Relaxed structures: F-43m BeSe(110) on P21/c As2Se3(010)

6 cells of BeSe(110) on 2 of As2Se3(010), with [1-1-1] along [100]; the film is strained by −3.3% and −4.3% in the plane and +2.1% along its normal. The learned potential PET-MAD placed the film on the substrate, for up to three pairs of terminations. DFT then relaxed up to 6 Å on each side of the interface, with the rest of the substrate held and the rest of the film rigid, and the same atoms of each slab alone.

The interface (40 As, 60 Be and 120 Se atoms), relaxed in r2SCAN+rVV10:
220
Lattice="8.6126 0 0 -0.1093 12.1222 0 0 0 56" pbc="T T F"
Se 2.314 10.37 6.544
Se 6.62 10.37 6.544
Se 2.379 4.961 6.699
Se 6.686 4.961 6.699
As 3.853 12.05 7.393
As 8.16 12.05 7.393
As 3.94 3.297 7.535
As 8.246 3.297 7.535
Se 0.331 7.639 7.593
Se 4.638 7.639 7.593
Se 2.532 1.573 8.532
Se 6.838 1.573 8.532
As 1.745 9.346 8.627
As 6.052 9.346 8.627
As 1.745 6.024 8.746
As 6.051 6.024 8.746
Se 0.171 11.004 9.451
Se 4.478 11.004 9.451
Se 0.216 4.325 9.628
Se 4.523 4.325 9.628
Se 4.123 7.921 11.528
Se 8.43 7.921 11.528
Se 4.177 1.185 11.813
Se 8.484 1.185 11.813
As 2.615 6.195 12.376
As 6.922 6.195 12.376
As 2.608 2.859 12.594
As 6.914 2.859 12.594
Se 1.806 10.65 12.64
Se 6.112 10.65 12.64
Se 4.013 4.589 13.601
Se 8.32 4.589 13.601
As 0.4 8.92 13.647
As 4.707 8.92 13.647
As 0.517 0.134 13.865
As 4.823 0.134 13.865
Se 1.97 7.246 14.428
Se 6.276 7.246 14.428
Se 2.025 1.86 14.713
Se 6.331 1.86 14.713
Se 2.172 10.262 16.519
Se 6.478 10.262 16.519
Se 2.227 4.877 16.804
Se 6.534 4.877 16.804
As 3.68 11.988 17.366
As 7.987 11.988 17.366
As 3.797 3.203 17.585
As 8.103 3.203 17.585
Se 0.184 7.533 17.631
Se 4.49 7.533 17.631
Se 2.392 1.472 18.591
Se 6.698 1.472 18.591
As 1.589 9.264 18.638
As 5.895 9.264 18.638
As 1.582 5.927 18.856
As 5.888 5.927 18.856
Se 0.02 10.938 19.419
Se 4.326 10.938 19.419
Se 0.074 4.201 19.704
Se 4.38 4.201 19.704
Se 4.123 7.921 21.51
Se 8.43 7.921 21.51
Se 4.177 1.185 21.795
Se 8.484 1.185 21.795
As 2.615 6.195 22.357
As 6.922 6.195 22.357
As 2.608 2.859 22.576
As 6.914 2.859 22.576
Se 1.806 10.65 22.622
Se 6.112 10.65 22.622
Se 4.013 4.589 23.582
Se 8.32 4.589 23.582
As 0.4 8.92 23.629
As 4.707 8.92 23.629
As 0.517 0.134 23.847
As 4.823 0.134 23.847
Se 1.97 7.246 24.41
Se 6.276 7.246 24.41
Se 2.025 1.86 24.695
Se 6.331 1.86 24.695
Se 2.369 10.333 26.559
Se 6.805 10.332 26.645
Se 2.445 5.016 26.832
Se 6.902 4.981 26.772
As 3.893 12.087 27.297
As 4.046 3.315 27.444
As 8.27 12.084 27.51
As 8.398 3.283 27.638
Se 4.766 7.643 27.698
Se 0.458 7.642 27.773
Se 2.695 1.599 28.547
Se 6.945 1.582 28.642
As 1.885 9.374 28.715
As 6.115 9.382 28.739
As 6.2 5.986 28.831
As 1.867 5.998 28.941
Se 4.558 11.133 29.378
Se 4.709 4.229 29.555
Se 0.359 11.063 29.566
Se 0.305 4.32 29.75
Se 0.251 1.401 32.421
Se 0.185 7.482 32.377
Se 3.048 9.487 32.411
Se 3.094 3.414 32.466
Se 5.942 5.468 32.453
Se 5.916 11.497 32.465
Be 1.046 3.278 32.95
Be 6.837 1.253 32.978
Be 3.908 5.28 33.004
Be 6.776 7.329 32.983
Be 1.012 9.337 32.965
Be 3.873 11.349 32.984
Be 0.886 0.533 34.364
Be 3.737 2.545 34.393
Be 6.591 4.568 34.387
Be 0.821 6.599 34.35
Be 3.682 8.614 34.369
Be 6.549 10.632 34.4
Se 3.067 0.478 34.468
Se 5.919 2.503 34.465
Se 0.154 4.532 34.452
Se 2.999 6.553 34.465
Se 5.864 8.57 34.472
Se 0.114 10.582 34.467
Se 0.197 1.486 36.286
Be 6.636 1.528 36.323
Be 0.869 3.55 36.316
Se 3.044 3.507 36.296
Se 5.894 5.527 36.292
Be 3.718 5.567 36.323
Se 0.138 7.545 36.28
Be 6.576 7.585 36.326
Be 0.82 9.605 36.324
Se 2.995 9.565 36.288
Be 3.67 11.626 36.324
Se 5.847 11.59 36.299
Be 0.896 0.521 38.162
Se 3.067 0.484 38.161
Be 3.748 2.541 38.162
Se 5.92 2.504 38.161
Se 0.16 4.524 38.161
Be 6.601 4.562 38.162
Se 3.013 6.545 38.161
Be 0.841 6.582 38.162
Be 3.694 8.603 38.162
Se 5.865 8.565 38.161
Se 0.105 10.585 38.161
Be 6.546 10.623 38.162
Se 0.187 1.494 40.023
Be 6.628 1.531 40.023
Se 3.04 3.514 40.023
Be 0.868 3.552 40.023
Se 5.893 5.535 40.023
Be 3.721 5.572 40.023
Se 0.133 7.555 40.023
Be 6.574 7.592 40.023
Be 0.814 9.613 40.023
Se 2.985 9.575 40.023
Be 3.666 11.633 40.023
Se 5.838 11.596 40.023
Be 0.896 0.521 41.885
Se 3.067 0.484 41.885
Be 3.748 2.541 41.885
Se 5.92 2.504 41.885
Se 0.16 4.524 41.885
Be 6.601 4.562 41.885
Se 3.013 6.545 41.885
Be 0.841 6.582 41.885
Be 3.694 8.603 41.885
Se 5.865 8.565 41.885
Se 0.105 10.585 41.885
Be 6.546 10.623 41.885
Se 0.187 1.494 43.746
Be 6.628 1.531 43.747
Se 3.04 3.514 43.746
Be 0.868 3.552 43.747
Se 5.893 5.535 43.746
Be 3.721 5.572 43.747
Se 0.133 7.555 43.746
Be 6.574 7.592 43.747
Be 0.814 9.613 43.747
Se 2.985 9.575 43.746
Be 3.666 11.633 43.747
Se 5.838 11.596 43.746
Be 0.901 0.514 45.578
Se 3.075 0.477 45.612
Be 3.754 2.535 45.578
Se 5.928 2.497 45.612
Se 0.168 4.517 45.612
Be 6.607 4.555 45.578
Se 3.02 6.538 45.612
Be 0.847 6.575 45.578
Be 3.699 8.596 45.578
Se 5.873 8.558 45.612
Se 0.113 10.578 45.612
Be 6.552 10.616 45.578
Se 0.188 1.495 47.431
Se 3.041 3.516 47.431
Se 5.893 5.536 47.431
Se 0.133 7.556 47.431
Se 2.986 9.577 47.431
Se 5.839 11.597 47.431
Be 6.62 1.542 47.526
Be 0.86 3.562 47.526
Be 3.713 5.582 47.526
Be 6.566 7.603 47.526
Be 0.806 9.623 47.526
Be 3.658 11.643 47.526
Be 1.114 0.219 48.89
Be 3.967 2.239 48.89
Be 6.82 4.259 48.89
Be 1.06 6.28 48.89
Be 3.912 8.3 48.89
Be 6.765 10.32 48.89
Se 3.133 0.395 49.472
Se 5.986 2.415 49.472
Se 0.226 4.435 49.472
Se 3.079 6.456 49.472
Se 5.931 8.476 49.472
Se 0.171 10.496 49.472

The strained slab of F-43m BeSe(110) alone (60 Be and 60 Se atoms), relaxed in r2SCAN+rVV10:
120
Lattice="8.6126 0 0 -0.1093 12.1222 0 0 0 30.24" pbc="T T F"
Se 0.25 1.412 6.59
Se 3.103 3.432 6.59
Se 5.955 5.452 6.59
Se 0.195 7.473 6.59
Se 3.048 9.493 6.59
Se 5.901 11.514 6.59
Be 6.837 1.245 7.166
Be 1.077 3.265 7.166
Be 3.93 5.286 7.166
Be 6.782 7.306 7.166
Be 1.022 9.327 7.166
Be 3.875 11.347 7.166
Be 0.89 0.534 8.537
Be 3.743 2.554 8.537
Be 6.595 4.575 8.537
Be 0.835 6.595 8.537
Be 3.688 8.615 8.537
Be 6.541 10.636 8.537
Se 3.069 0.489 8.637
Se 5.922 2.509 8.637
Se 0.162 4.53 8.637
Se 3.014 6.55 8.637
Se 5.867 8.57 8.637
Se 0.107 10.591 8.637
Se 0.197 1.489 10.455
Be 6.635 1.529 10.493
Be 0.874 3.55 10.493
Se 3.05 3.509 10.455
Se 5.902 5.53 10.455
Be 3.727 5.57 10.493
Se 0.143 7.55 10.455
Be 6.58 7.59 10.493
Be 0.82 9.611 10.493
Se 2.995 9.57 10.455
Be 3.673 11.631 10.493
Se 5.848 11.591 10.455
Be 0.898 0.527 12.327
Se 3.069 0.489 12.327
Be 3.75 2.547 12.327
Se 5.922 2.51 12.327
Se 0.162 4.53 12.327
Be 6.603 4.567 12.327
Be 0.843 6.588 12.327
Se 3.014 6.55 12.327
Be 3.696 8.608 12.327
Se 5.867 8.571 12.327
Se 0.107 10.591 12.327
Be 6.548 10.629 12.327
Se 0.189 1.499 14.189
Be 6.63 1.537 14.189
Se 3.042 3.52 14.189
Be 0.87 3.557 14.189
Se 5.894 5.54 14.189
Be 3.723 5.578 14.189
Se 0.135 7.561 14.189
Be 6.576 7.598 14.189
Be 0.816 9.618 14.189
Se 2.987 9.581 14.189
Be 3.668 11.639 14.189
Se 5.84 11.601 14.189
Be 0.898 0.527 16.051
Se 3.069 0.489 16.05
Be 3.75 2.547 16.051
Se 5.922 2.51 16.05
Se 0.162 4.53 16.05
Be 6.603 4.567 16.051
Be 0.843 6.588 16.051
Se 3.014 6.55 16.05
Be 3.696 8.608 16.051
Se 5.867 8.571 16.05
Se 0.107 10.591 16.05
Be 6.548 10.629 16.051
Se 0.189 1.499 17.912
Be 6.63 1.537 17.912
Se 3.042 3.52 17.912
Be 0.87 3.557 17.912
Se 5.894 5.54 17.912
Be 3.723 5.578 17.912
Se 0.135 7.561 17.912
Be 6.576 7.598 17.912
Be 0.816 9.618 17.912
Se 2.987 9.581 17.912
Be 3.668 11.639 17.912
Se 5.84 11.601 17.912
Be 0.903 0.52 19.743
Be 3.756 2.54 19.743
Be 6.609 4.561 19.743
Be 0.849 6.581 19.743
Be 3.701 8.601 19.743
Be 6.554 10.622 19.743
Se 3.077 0.482 19.778
Se 5.93 2.503 19.778
Se 0.17 4.523 19.778
Se 3.022 6.543 19.778
Se 5.875 8.564 19.778
Se 0.115 10.584 19.778
Se 0.19 1.501 21.596
Se 3.043 3.521 21.596
Se 5.895 5.542 21.596
Se 0.135 7.562 21.596
Se 2.988 9.582 21.596
Se 5.841 11.603 21.596
Be 6.622 1.547 21.692
Be 0.862 3.568 21.692
Be 3.715 5.588 21.692
Be 6.568 7.608 21.692
Be 0.808 9.629 21.692
Be 3.66 11.649 21.692
Be 1.116 0.224 23.056
Be 3.969 2.245 23.056
Be 6.822 4.265 23.056
Be 1.062 6.285 23.056
Be 3.914 8.306 23.056
Be 6.767 10.326 23.056
Se 3.135 0.4 23.638
Se 5.988 2.421 23.638
Se 0.228 4.441 23.638
Se 3.081 6.461 23.638
Se 5.933 8.482 23.638
Se 0.173 10.502 23.638
